Relaxed structures from a DFT study of P on N's site at the threading screw (c-type) dislocation in GaN (P63mc)

They can include metastable forms and reference structures, such as a clean host or a free molecule. Learned potentials proposed many of the starting structures, and made any amorphous part.

The defect in the dipole's cell (Ga336N335P, charge +2), relaxed in r2SCAN:
672
Lattice="17.5781 -19.2567 2.5678 20.6375 19.2567 -2.5087 0 0 10.3674" pbc="T T T"
N 15.403 13.263 -1.402
N 16.976 10.515 -1.347
N 23.314 10.571 -1.309
N 24.896 13.342 -1.297
N 20.146 10.544 -1.25
N 18.56 13.297 -1.197
N 21.727 13.324 -1.168
N 20.131 16.077 -0.954
N 23.297 16.099 -0.996
Ga 13.75 8.675 -0.923
Ga 26.513 8.76 -0.888
Ga 15.357 11.416 -0.807
Ga 15.345 5.936 -0.665
Ga 24.911 6.018 -0.679
Ga 16.945 8.683 -0.69
Ga 23.324 8.742 -0.67
Ga 24.922 11.494 -0.735
Ga 20.137 8.71 -0.603
Ga 18.544 11.441 -0.625
Ga 21.732 11.472 -0.602
Ga 16.953 14.178 -0.578
Ga 18.542 5.955 -0.514
Ga 21.732 5.979 -0.516
Ga 20.138 14.205 -0.466
Ga 23.324 14.229 -0.514
N 4.24 3.239 -0.25
Ga 16.954 3.207 -0.332
Ga 20.145 3.223 -0.281
Ga 23.328 3.248 -0.344
Ga 18.548 16.946 -0.246
Ga 21.717 16.966 -0.228
Ga 12.199 0.461 0.015
Ga 15.387 0.465 -0.012
Ga 18.572 0.469 0.001
Ga 21.752 0.486 0.009
Ga 24.936 0.511 -0.025
N 7.491 3.227 0.056
N 32.766 3.246 0.07
N 9.264 0.39 0.23
Ga 2.626 2.289 0.233
Ga 23.388 -2.268 0.395
P 30.273 0.491 0.442
Ga 5.824 2.286 0.351
Ga 34.422 2.266 0.423
N 28.283 -3.177 0.511
Ga 13.827 -2.278 0.479
N 9.049 5.94 0.499
N 31.232 6.031 0.501
Ga 26.603 -2.242 0.636
N 29.495 3.468 0.705
N 10.617 8.688 0.692
N 29.653 8.771 0.744
Ga 24.98 -5.034 0.784
N 8.947 -3.133 0.772
N 10.739 3.206 0.802
N 7.43 -5.908 0.916
Ga 12.245 -5.01 0.908
Ga 10.635 -2.234 0.935
Ga 9.049 2.382 0.868
Ga 7.389 5.024 0.871
Ga 32.876 5.093 0.884
N 28.005 6.075 0.931
Ga 31.166 2.641 0.95
N 12.221 5.933 0.965
N 13.791 8.682 1.032
Ga 26.562 -7.811 1.083
Ga 10.652 -7.748 1.145
N 31.445 -3.242 1.136
Ga 8.981 7.762 1.148
N 26.459 8.783 1.066
N 15.39 11.424 1.146
Ga 28.157 -5.044 1.198
N 24.887 11.521 1.219
N 5.814 -3.153 1.31
N 26.406 3.295 1.329
N 15.371 5.91 1.291
N 24.87 6.005 1.275
N 16.963 8.676 1.263
N 20.134 8.704 1.349
N 23.297 8.744 1.282
N 18.552 11.453 1.327
Ga 29.739 -7.825 1.443
Ga 9.064 -4.968 1.361
N 13.8 3.13 1.431
Ga 10.581 5.013 1.387
Ga 29.655 5.221 1.367
N 18.549 5.928 1.439
N 21.721 5.952 1.437
N 21.718 11.488 1.35
N 16.978 14.205 1.373
N 23.303 14.264 1.44
Ga 7.476 -7.747 1.498
N 34.552 -3.195 1.511
Ga 12.162 7.769 1.532
N 20.135 14.236 1.487
Ga 29.841 -2.341 1.571
N 16.971 3.16 1.624
N 23.311 3.191 1.61
Ga 28.089 7.892 1.555
Ga 13.758 10.513 1.64
Ga 31.358 -5.103 1.674
N 7.163 -0.363 1.658
Ga 28.018 2.324 1.703
N 20.146 3.179 1.674
Ga 26.512 10.609 1.717
N 18.55 16.99 1.707
N 21.711 17.007 1.726
Ga 5.877 -5.017 1.781
N 4.167 -0.385 1.802
N 30.122 -0.415 1.788
N 33.011 -0.38 1.845
Ga 26.498 5.143 1.823
Ga 15.347 7.768 1.832
Ga 24.913 7.853 1.848
Ga 15.377 13.23 1.833
Ga 7.399 -2.244 1.884
N 1.038 -0.408 1.851
N 36.117 -0.418 1.915
N 15.414 0.392 1.943
N 24.934 0.423 1.949
Ga 13.75 5.017 1.861
Ga 16.955 10.51 1.885
Ga 23.328 10.579 1.923
Ga 24.926 13.339 1.933
N 12.251 0.288 1.969
N 18.583 0.418 1.957
N 21.749 0.433 1.966
Ga 12.226 2.216 2.047
Ga 18.544 7.784 1.99
Ga 21.733 7.811 1.996
Ga 20.143 10.542 1.981
Ga 18.554 13.27 2.032
Ga 32.96 -2.316 2.15
Ga 16.947 5.035 2.091
Ga 23.326 5.079 2.077
Ga 21.736 13.306 2.063
Ga 4.254 -2.273 2.183
N 2.614 2.355 2.189
Ga 20.139 5.053 2.157
Ga 23.325 16.065 2.233
N 15.362 -16.038 2.331
N 18.594 -16.024 2.257
N 17.019 -2.336 2.277
N 20.208 -2.327 2.263
Ga 8.806 0.345 2.306
Ga 15.377 2.284 2.311
N 5.801 2.383 2.3
Ga 24.916 2.355 2.272
Ga 20.137 16.036 2.276
N 13.839 -2.358 2.43
N 23.407 -2.322 2.357
Ga 18.555 2.3 2.393
Ga 21.732 2.321 2.396
N 34.433 2.348 2.384
N 16.99 -13.292 2.513
N 20.203 -13.288 2.514
N 18.614 -5.072 2.486
N 21.81 -5.069 2.538
N 18.603 -10.551 2.611
N 17.012 -7.81 2.633
N 20.21 -7.811 2.619
N 15.422 -5.075 2.584
N 26.619 -2.366 2.608
Ga 2.613 0.466 2.589
Ga 5.72 0.478 2.582
N 13.792 -13.271 2.672
N 23.419 -13.297 2.691
N 21.81 -10.555 2.685
N 15.404 -10.543 2.692
N 25.001 -5.085 2.74
Ga 13.843 -0.458 2.749
Ga 16.997 -0.454 2.697
Ga 20.155 -0.448 2.704
Ga 23.279 -0.432 2.741
Ga 34.579 0.443 2.698
Ga 37.691 0.456 2.671
Ga 17.004 -16.973 2.811
N 13.817 -7.802 2.799
N 23.408 -7.816 2.757
Ga 31.627 0.565 2.799
N 8.964 2.272 2.825
N 31.239 2.446 2.837
N 7.418 5.057 2.824
N 32.845 5.105 2.839
N 25.012 -10.565 2.916
N 12.208 -10.508 2.92
N 12.235 -5.08 2.86
N 10.68 -2.415 2.894
N 26.598 -7.82 3.037
Ga 18.607 -3.205 2.979
Ga 21.779 -3.203 3.022
Ga 26.152 -0.603 2.951
Ga 4.2 3.212 2.977
Ga 15.412 -14.224 3.144
Ga 18.601 -14.222 3.066
Ga 21.787 -14.225 3.148
N 10.612 -7.75 3.101
Ga 15.442 -3.207 3.066
Ga 10.718 -0.53 3.103
N 9.027 7.756 3.106
Ga 17.012 -11.47 3.245
Ga 20.195 -11.472 3.243
Ga 17.024 -5.959 3.206
Ga 20.199 -5.96 3.185
N 28.19 -5.079 3.151
Ga 24.944 -3.24 3.205
Ga 15.43 -8.709 3.347
Ga 18.608 -8.716 3.26
Ga 21.787 -8.721 3.326
Ga 23.37 -5.972 3.316
N 9.01 -4.976 3.322
Ga 7.375 3.176 3.269
Ga 32.92 3.257 3.316
N 10.625 4.964 3.348
N 29.619 5.072 3.315
Ga 23.377 -11.48 3.403
Ga 13.831 -11.442 3.401
N 29.782 -7.817 3.398
Ga 13.854 -5.961 3.386
Ga 12.302 -3.231 3.363
Ga 24.965 -8.734 3.539
N 7.429 -7.729 3.455
N 29.888 -2.485 3.502
N 12.203 7.74 3.489
N 28.06 7.831 3.51
Ga 12.243 -8.675 3.577
Ga 26.548 -5.988 3.611
N 31.412 -5.106 3.625
N 13.791 10.512 3.595
Ga 10.656 -11.403 3.698
Ga 10.656 -5.912 3.727
N 5.841 -4.965 3.739
Ga 28.167 -3.267 3.725
N 27.953 2.209 3.679
Ga 8.976 5.912 3.724
Ga 31.287 5.979 3.734
N 26.483 10.588 3.671
N 7.428 -2.161 3.843
N 13.797 4.978 3.818
N 26.463 5.059 3.777
N 15.379 7.752 3.787
N 24.894 7.817 3.802
N 16.97 10.521 3.837
N 15.383 13.279 3.784
Ga 9.063 -8.654 3.906
Ga 28.147 -8.739 3.868
Ga 29.614 3.22 3.861
N 18.557 7.772 3.943
N 21.728 7.794 3.948
Ga 10.569 8.675 3.92
N 20.144 10.545 3.933
N 23.313 10.571 3.876
N 24.893 13.343 3.888
Ga 29.75 -5.999 4.03
Ga 9.08 -3.15 3.978
N 12.242 2.173 3.991
Ga 10.562 3.128 3.994
N 16.97 5.005 4.045
N 23.308 5.042 4.031
Ga 29.698 8.751 3.972
N 18.556 13.296 3.984
N 21.724 13.325 4.017
Ga 7.477 -5.906 4.145
N 32.993 -2.291 4.091
N 4.252 -2.224 4.139
Ga 29.791 -0.682 4.082
N 20.143 5.024 4.11
N 24.869 2.276 4.226
Ga 12.152 5.916 4.194
Ga 28.095 6.014 4.172
N 20.119 16.08 4.231
N 23.291 16.1 4.189
N 15.385 2.243 4.265
N 18.562 2.262 4.347
N 21.73 2.274 4.35
Ga 13.749 8.677 4.261
Ga 26.511 8.758 4.3
Ga 31.403 -3.332 4.376
Ga 15.349 11.424 4.376
Ga 24.92 11.494 4.45
Ga 5.897 -3.162 4.537
N 2.643 0.506 4.541
N 5.847 0.54 4.514
Ga 26.501 3.258 4.524
Ga 15.344 5.937 4.519
Ga 24.913 6.006 4.507
Ga 16.943 8.687 4.493
Ga 23.324 8.739 4.514
N 37.676 0.494 4.625
Ga 20.136 8.712 4.58
Ga 18.542 11.442 4.558
Ga 21.731 11.472 4.582
Ga 16.949 14.174 4.599
Ga 34.546 -3.26 4.731
N 13.777 -0.507 4.705
N 16.978 -0.492 4.652
N 20.156 -0.485 4.657
N 23.31 -0.475 4.694
N 31.335 0.348 4.699
N 34.505 0.475 4.655
Ga 13.742 3.192 4.654
Ga 18.54 5.957 4.669
Ga 21.729 5.982 4.668
Ga 20.133 14.206 4.718
Ga 23.322 14.23 4.67
N 17 -16.914 4.768
N 26.352 -0.497 4.801
Ga 27.987 0.5 4.789
Ga 23.317 3.257 4.837
N 18.599 -3.228 4.934
Ga 7.506 -0.397 4.898
N 4.244 3.24 4.933
Ga 16.95 3.209 4.852
Ga 20.137 3.227 4.905
Ga 18.528 16.942 4.94
N 18.596 -14.173 5.02
N 15.393 -3.229 5.022
N 21.8 -3.227 4.976
Ga 4.26 -0.444 5.037
Ga 21.709 16.966 4.956
N 15.396 -14.175 5.099
N 21.794 -14.167 5.101
N 20.208 -5.968 5.139
Ga 32.948 -0.556 5.106
Ga 1.065 -0.46 5.083
N 10.463 -0.402 5.084
N 17 -11.44 5.199
N 20.201 -11.441 5.196
N 18.605 -8.705 5.213
N 17.004 -5.965 5.159
N 24.997 -3.24 5.159
Ga 36.108 -0.486 5.153
Ga 12.197 0.462 5.199
Ga 15.382 0.466 5.172
Ga 18.559 0.471 5.188
Ga 21.717 0.489 5.207
Ga 24.831 0.553 5.237
N 7.493 3.226 5.24
N 15.402 -8.698 5.301
N 21.807 -8.712 5.279
N 13.796 -5.954 5.342
N 23.408 -5.977 5.272
N 12.166 -3.198 5.326
N 32.829 3.225 5.26
N 23.403 -11.457 5.357
N 13.801 -11.428 5.356
N 9.262 0.39 5.415
Ga 2.632 2.289 5.418
Ga 18.603 -16.046 5.485
N 12.197 -8.686 5.533
N 25.004 -8.735 5.494
Ga 17.003 -2.283 5.507
Ga 20.184 -2.281 5.493
Ga 5.825 2.286 5.536
Ga 15.426 -16.049 5.55
N 26.598 -5.987 5.567
Ga 23.36 -2.271 5.579
Ga 34.477 2.258 5.606
Ga 17.012 -13.297 5.743
Ga 20.191 -13.297 5.744
N 10.603 -11.439 5.655
N 10.589 -5.919 5.686
Ga 18.605 -5.036 5.717
N 28.199 -3.221 5.671
Ga 13.824 -2.279 5.664
N 9.05 5.938 5.683
N 31.239 5.977 5.687
Ga 18.604 -10.545 5.841
N 28.193 -8.744 5.825
Ga 20.198 -7.794 5.85
Ga 15.425 -5.033 5.816
Ga 21.786 -5.039 5.768
Ga 26.523 -2.29 5.849
N 29.585 3.205 5.822
Ga 13.841 -13.274 5.906
Ga 23.372 -13.311 5.918
Ga 21.787 -10.553 5.916
Ga 15.425 -10.534 5.924
N 9.018 -8.676 5.862
Ga 17.017 -7.787 5.865
Ga 31.27 2.294 5.897
N 10.617 8.684 5.875
N 29.657 8.747 5.927
Ga 13.833 -7.778 6.031
Ga 23.379 -7.807 5.988
N 29.785 -5.977 5.987
Ga 24.959 -5.052 5.98
N 8.945 -3.133 5.957
N 10.74 3.205 5.986
Ga 24.97 -10.576 6.144
N 7.428 -5.907 6.101
Ga 12.243 -5.01 6.093
Ga 10.633 -2.234 6.119
Ga 9.049 2.381 6.052
Ga 7.389 5.023 6.055
Ga 32.882 5.045 6.08
N 12.222 5.931 6.149
N 28.064 5.985 6.121
Ga 12.239 -10.521 6.151
N 13.793 8.677 6.216
Ga 26.553 -7.824 6.265
Ga 10.65 -7.749 6.33
N 31.378 -3.199 6.312
Ga 8.98 7.76 6.332
N 26.482 8.748 6.253
N 15.391 11.417 6.328
Ga 28.126 -5.076 6.37
N 16.966 8.672 6.447
N 24.896 11.508 6.403
Ga 9.062 -4.968 6.546
N 5.811 -3.152 6.495
N 26.506 3.177 6.485
Ga 29.708 5.051 6.497
N 15.374 5.907 6.475
N 24.901 5.965 6.459
N 20.141 8.697 6.533
N 23.312 8.727 6.467
N 18.559 11.442 6.51
N 21.725 11.481 6.534
Ga 29.737 -7.826 6.626
N 13.802 3.128 6.615
Ga 10.581 5.012 6.571
N 18.555 5.924 6.624
N 21.732 5.945 6.622
N 16.992 14.177 6.551
N 23.307 14.259 6.623
Ga 7.474 -7.748 6.683
N 34.535 -3.202 6.684
Ga 29.686 -2.354 6.655
Ga 12.162 7.767 6.716
Ga 28.113 7.833 6.733
N 20.14 14.232 6.671
N 7.16 -0.363 6.843
N 28.196 0.366 6.795
N 16.976 3.158 6.809
N 23.341 3.184 6.795
Ga 13.76 10.507 6.825
Ga 31.33 -5.082 6.858
N 20.159 3.175 6.86
Ga 26.521 10.587 6.898
N 18.55 16.983 6.893
N 21.714 17.005 6.909
Ga 5.875 -5.017 6.965
N 1.021 -0.408 7.037
N 4.161 -0.384 6.987
Ga 28.151 2.319 6.981
Ga 13.752 5.016 7.045
Ga 26.529 5.072 6.979
Ga 15.349 7.765 7.016
Ga 24.929 7.827 7.029
Ga 15.38 13.223 7.013
Ga 7.397 -2.243 7.068
N 32.895 -0.434 7.061
N 36.068 -0.421 7.109
N 15.416 0.391 7.128
N 18.591 0.415 7.143
Ga 16.958 10.506 7.068
Ga 23.335 10.568 7.106
Ga 24.93 13.33 7.116
N 29.455 -0.353 7.156
N 12.252 0.286 7.154
N 21.775 0.424 7.162
N 24.964 0.426 7.181
Ga 12.228 2.215 7.231
Ga 18.548 7.78 7.174
Ga 21.741 7.805 7.18
Ga 20.149 10.534 7.165
Ga 18.564 13.255 7.217
Ga 21.741 13.301 7.246
Ga 32.93 -2.357 7.324
Ga 16.951 5.033 7.275
Ga 20.146 5.049 7.342
Ga 23.338 5.069 7.264
N 18.605 -16.021 7.44
Ga 4.25 -2.272 7.368
N 20.208 -2.327 7.448
N 2.61 2.354 7.373
Ga 23.327 16.062 7.416
N 15.392 -16.029 7.508
N 17.018 -2.337 7.461
N 23.406 -2.321 7.536
Ga 8.804 0.345 7.491
Ga 15.38 2.283 7.496
Ga 24.948 2.341 7.467
N 5.799 2.384 7.485
Ga 20.142 16.034 7.459
N 13.838 -2.36 7.615
Ga 18.563 2.298 7.577
Ga 21.751 2.313 7.579
N 34.428 2.331 7.565
N 16.995 -13.289 7.697
N 20.206 -13.287 7.698
N 18.613 -5.071 7.67
N 21.808 -5.066 7.722
N 18.604 -10.55 7.795
N 17.01 -7.811 7.817
N 20.209 -7.81 7.803
N 15.42 -5.077 7.768
N 26.623 -2.331 7.813
Ga 31.333 0.412 7.783
Ga 2.603 0.465 7.772
Ga 5.716 0.478 7.766
N 13.791 -13.283 7.862
N 23.419 -13.298 7.875
N 21.81 -10.552 7.87
N 15.401 -10.547 7.877
N 23.408 -7.81 7.942
N 25.001 -5.057 7.936
Ga 13.845 -0.459 7.933
Ga 17.003 -0.455 7.881
Ga 20.174 -0.447 7.888
Ga 23.352 -0.434 7.928
Ga 26.571 -0.406 7.921
Ga 34.496 0.432 7.872
Ga 37.662 0.453 7.852
N 31.221 2.293 7.916
Ga 17.02 -16.973 7.996
N 13.813 -7.808 7.983
N 12.233 -5.084 8.044
N 8.963 2.271 8.009
N 7.417 5.057 8.008
N 32.833 5.056 8.033
N 25.008 -10.571 8.099
N 12.201 -10.526 8.106
N 10.679 -2.417 8.079
N 26.587 -7.838 8.219
Ga 15.442 -3.208 8.25
Ga 18.609 -3.204 8.163
Ga 21.789 -3.197 8.204
Ga 4.198 3.212 8.161
Ga 15.419 -14.223 8.329
Ga 18.604 -14.22 8.251
Ga 21.788 -14.225 8.333
N 10.61 -7.759 8.286
N 28.165 -5.15 8.325
Ga 10.717 -0.531 8.286
N 9.027 7.758 8.289
Ga 17.013 -11.469 8.43
Ga 20.196 -11.47 8.428
Ga 18.608 -8.715 8.444
Ga 17.024 -5.96 8.39
Ga 20.199 -5.958 8.369
Ga 24.97 -3.18 8.389
Ga 15.429 -8.713 8.532
Ga 21.787 -8.718 8.509
Ga 23.373 -5.958 8.499
N 9.01 -4.98 8.506
Ga 12.302 -3.233 8.547
Ga 7.374 3.176 8.453
Ga 32.848 3.175 8.458
N 10.625 4.964 8.532
N 29.644 5.072 8.454
Ga 13.828 -11.454 8.587
Ga 23.375 -11.483 8.588
N 29.783 -7.83 8.581
N 7.432 -7.74 8.639
Ga 13.852 -5.965 8.569
N 29.821 -2.652 8.59
Ga 24.958 -8.742 8.725
N 12.203 7.74 8.673
N 28.068 7.831 8.686
Ga 12.239 -8.687 8.76
Ga 26.521 -6.013 8.798
N 31.409 -5.118 8.807
N 13.793 10.51 8.78
Ga 10.651 -11.44 8.88
Ga 10.655 -5.918 8.911
N 5.843 -4.969 8.922
Ga 28.099 -3.362 8.901
N 27.989 2.336 8.912
N 26.462 5.078 8.935
Ga 8.976 5.913 8.908
Ga 31.292 5.985 8.908
N 26.486 10.587 8.852
N 7.428 -2.163 9.026
Ga 29.449 -0.899 9.021
N 13.797 4.978 9.002
N 15.38 7.751 8.971
N 24.895 7.822 8.981
Ga 9.063 -8.672 9.089
Ga 28.145 -8.744 9.051
Ga 29.63 3.295 9.127
N 18.559 7.768 9.126
N 21.731 7.792 9.132
Ga 10.569 8.677 9.104
Ga 29.749 -6.016 9.215
Ga 9.08 -3.154 9.161
N 12.242 2.173 9.176
Ga 10.562 3.128 9.178
N 16.971 5.004 9.229
N 23.314 5.037 9.218
Ga 29.702 8.753 9.155
Ga 7.478 -5.913 9.328
N 33.025 -2.378 9.263
N 4.253 -2.226 9.322
N 20.147 5.021 9.294
Ga 28.096 6.021 9.343
N 15.387 2.243 9.449
N 24.9 2.281 9.419
Ga 12.152 5.916 9.377
N 18.567 2.26 9.531
N 21.741 2.272 9.531
Ga 31.388 -3.342 9.562
N 31.235 -0.222 9.647
Ga 5.897 -3.165 9.72
N 2.64 0.505 9.724
N 5.846 0.539 9.697
Ga 26.488 3.325 9.738
N 16.986 -0.491 9.835
N 20.178 -0.483 9.842
N 34.475 0.474 9.822
N 37.668 0.494 9.804
Ga 13.743 3.192 9.838
Ga 34.569 -3.304 9.92
N 13.781 -0.507 9.888
N 23.365 -0.477 9.881
N 26.57 -0.441 9.923
N 16.992 -16.917 9.953
N 18.607 -3.226 10.118
Ga 7.506 -0.397 10.081
N 18.595 -14.175 10.205
N 15.397 -3.228 10.206
N 21.82 -3.221 10.162
Ga 33.005 -0.654 10.242
Ga 4.258 -0.444 10.22
Ga 27.987 0.833 10.21
N 15.394 -14.187 10.285
N 21.794 -14.167 10.286
N 17.007 -5.966 10.343
N 20.215 -5.965 10.323
Ga 1.061 -0.46 10.264
Ga 36.101 -0.483 10.327
N 10.465 -0.402 10.266
N 16.999 -11.444 10.383
N 20.202 -11.44 10.38
N 18.607 -8.705 10.397
N 25.048 -3.201 10.352
N 23.404 -11.454 10.541
N 13.797 -11.444 10.54
N 15.402 -8.703 10.485
N 21.812 -8.708 10.463
N 13.798 -5.954 10.525
N 23.423 -5.965 10.455
N 12.169 -3.197 10.509
Ga 15.409 -16.062 10.739
Ga 18.597 -16.049 10.669
N 12.2 -8.686 10.716
N 25.01 -8.727 10.681
Ga 17.009 -2.283 10.69
Ga 20.196 -2.28 10.675
N 10.61 -11.437 10.834
N 26.62 -5.969 10.756
Ga 17.007 -13.302 10.926
Ga 20.189 -13.298 10.927
N 10.592 -5.919 10.869
Ga 18.609 -5.036 10.9
Ga 18.603 -10.546 11.025
N 9.021 -8.676 11.044
N 28.194 -8.743 11.008
Ga 17.017 -7.789 11.048
Ga 20.2 -7.792 11.033
Ga 15.427 -5.032 10.999
Ga 21.794 -5.036 10.951
Ga 13.828 -13.299 11.083
Ga 23.372 -13.309 11.102
Ga 21.788 -10.55 11.099
Ga 15.422 -10.542 11.106
Ga 13.835 -7.777 11.213
Ga 23.385 -7.799 11.17
N 29.796 -5.978 11.173
Ga 24.973 -10.571 11.329
Ga 12.242 -10.521 11.332
